Relaxed surfaces of Se18Bi25MnPbThS3 (P1)

Miller indices refer to the conventional cell with roughly a = 11.2 Å, b = 11.2 Å, c = 15.3 Å, alpha = 90.1°, beta = 68.7°, gamma = 120.1°. A slab's termination, or an adsorbate's site, needn't be the most stable one. Unless it was free, the lattice is the bulk crystal's, which may come from another functional.

A (001) slab (25 Bi, 1 Mn, 1 Pb, 3 S, 18 Se and 1 Th atoms, net moment 5 μB), relaxed in r2SCAN+rVV10 with the first 17 atoms held:
49
Lattice="11.1442 0 0 5.5703 9.6681 0 0 0 26.9032" pbc="T T F"
Se 4.028 1.513 11.251
Se 7.817 2.753 11.273
Se 4.843 5.396 11.26
Mn 5.587 3.226 13.007
Bi 8.654 0.551 13.142
Bi 1.646 1.813 13.126
Bi 6.32 7.338 13.142
Bi 9.503 4.622 13.157
Bi 13.536 5.899 13.162
Pb 10.375 8.791 13.18
Se 6.365 1.173 14.519
Se 3.343 3.62 14.48
Se 7.053 4.983 14.487
Se 10.307 2.3 14.614
Se 15.108 7.796 14.625
Se 11.18 6.322 14.69
Se 7.847 9.245 14.663
Se 8.755 0.414 7.846
Se 1.544 1.839 7.849
Se 5.563 3.193 7.803
Se 6.409 7.374 7.841
S 9.554 4.564 8.035
S 13.554 6.002 8.03
S 10.326 8.762 8.042
Bi 6.35 0.925 9.335
Bi 7.162 5.066 9.331
Th 11.145 6.444 9.294
Bi 10.3 2.261 9.357
Bi 3.224 3.649 9.352
Bi 15.13 7.775 9.362
Bi 7.936 9.247 9.366
Se 8.818 6.855 11.139
Se 12.704 8.195 11.14
Se 0.005 0 11.206
Se 11.903 4.225 11.163
Bi 11.104 0.002 17.335
Bi 3.961 1.376 17.284
Bi 7.948 2.765 17.304
Bi 11.946 4.085 17.304
Bi 4.767 5.494 17.267
Bi 8.742 6.881 17.252
Bi 12.722 8.294 17.254
Bi 13.516 5.991 19.033
Bi 6.358 7.334 19.048
Bi 10.328 8.722 19.035
Bi 8.696 0.454 19.097
Bi 1.597 1.802 19.116
Bi 5.55 3.212 19.075
Bi 9.56 4.614 19.071

A (001) slab (25 Bi, 1 Mn, 1 Pb, 3 S, 18 Se and 1 Th atoms, net moment 5 μB), relaxed in r2SCAN+rVV10 with the first 21 atoms held:
49
Lattice="11.1442 0 0 5.5703 9.6681 0 0 0 26.9089" pbc="T T F"
Se 5.57 3.202 12.219
Se 6.401 7.372 12.248
Se 8.748 0.413 12.25
Se 1.551 1.85 12.25
S 9.546 4.576 12.415
S 13.549 5.987 12.414
S 10.334 8.761 12.421
Th 11.142 6.444 13.686
Bi 6.348 0.919 13.785
Bi 10.305 2.274 13.787
Bi 3.214 3.662 13.796
Bi 7.164 5.063 13.78
Bi 15.126 7.778 13.797
Bi 7.945 9.243 13.801
Se 11.895 4.226 15.545
Se 8.83 6.87 15.528
Se 12.694 8.19 15.528
Se 0 0 15.569
Se 4.028 1.513 15.66
Se 7.817 2.753 15.682
Se 4.843 5.396 15.669
Bi 6.374 0.92 7.831
Bi 10.356 2.294 7.821
Bi 3.194 3.657 7.833
Bi 7.153 5.051 7.839
Bi 11.148 6.431 7.756
Bi 15.115 7.81 7.815
Bi 7.964 9.182 7.813
Bi 3.974 1.352 9.619
Bi 7.973 2.751 9.621
Bi 11.935 4.159 9.588
Bi 4.764 5.521 9.623
Bi 8.788 6.887 9.589
Bi 12.715 8.257 9.585
Bi 5.572 9.65 9.599
Mn 5.611 3.242 17.483
Bi 8.652 0.548 17.61
Bi 1.629 1.821 17.601
Bi 9.517 4.632 17.642
Bi 13.53 5.884 17.647
Bi 6.321 7.358 17.623
Pb 10.375 8.797 17.674
Se 3.349 3.606 18.911
Se 7.074 5.018 18.932
Se 6.394 1.186 18.956
Se 10.304 2.306 19.053
Se 11.198 6.283 19.149
Se 15.096 7.783 19.065
Se 7.804 9.263 19.115
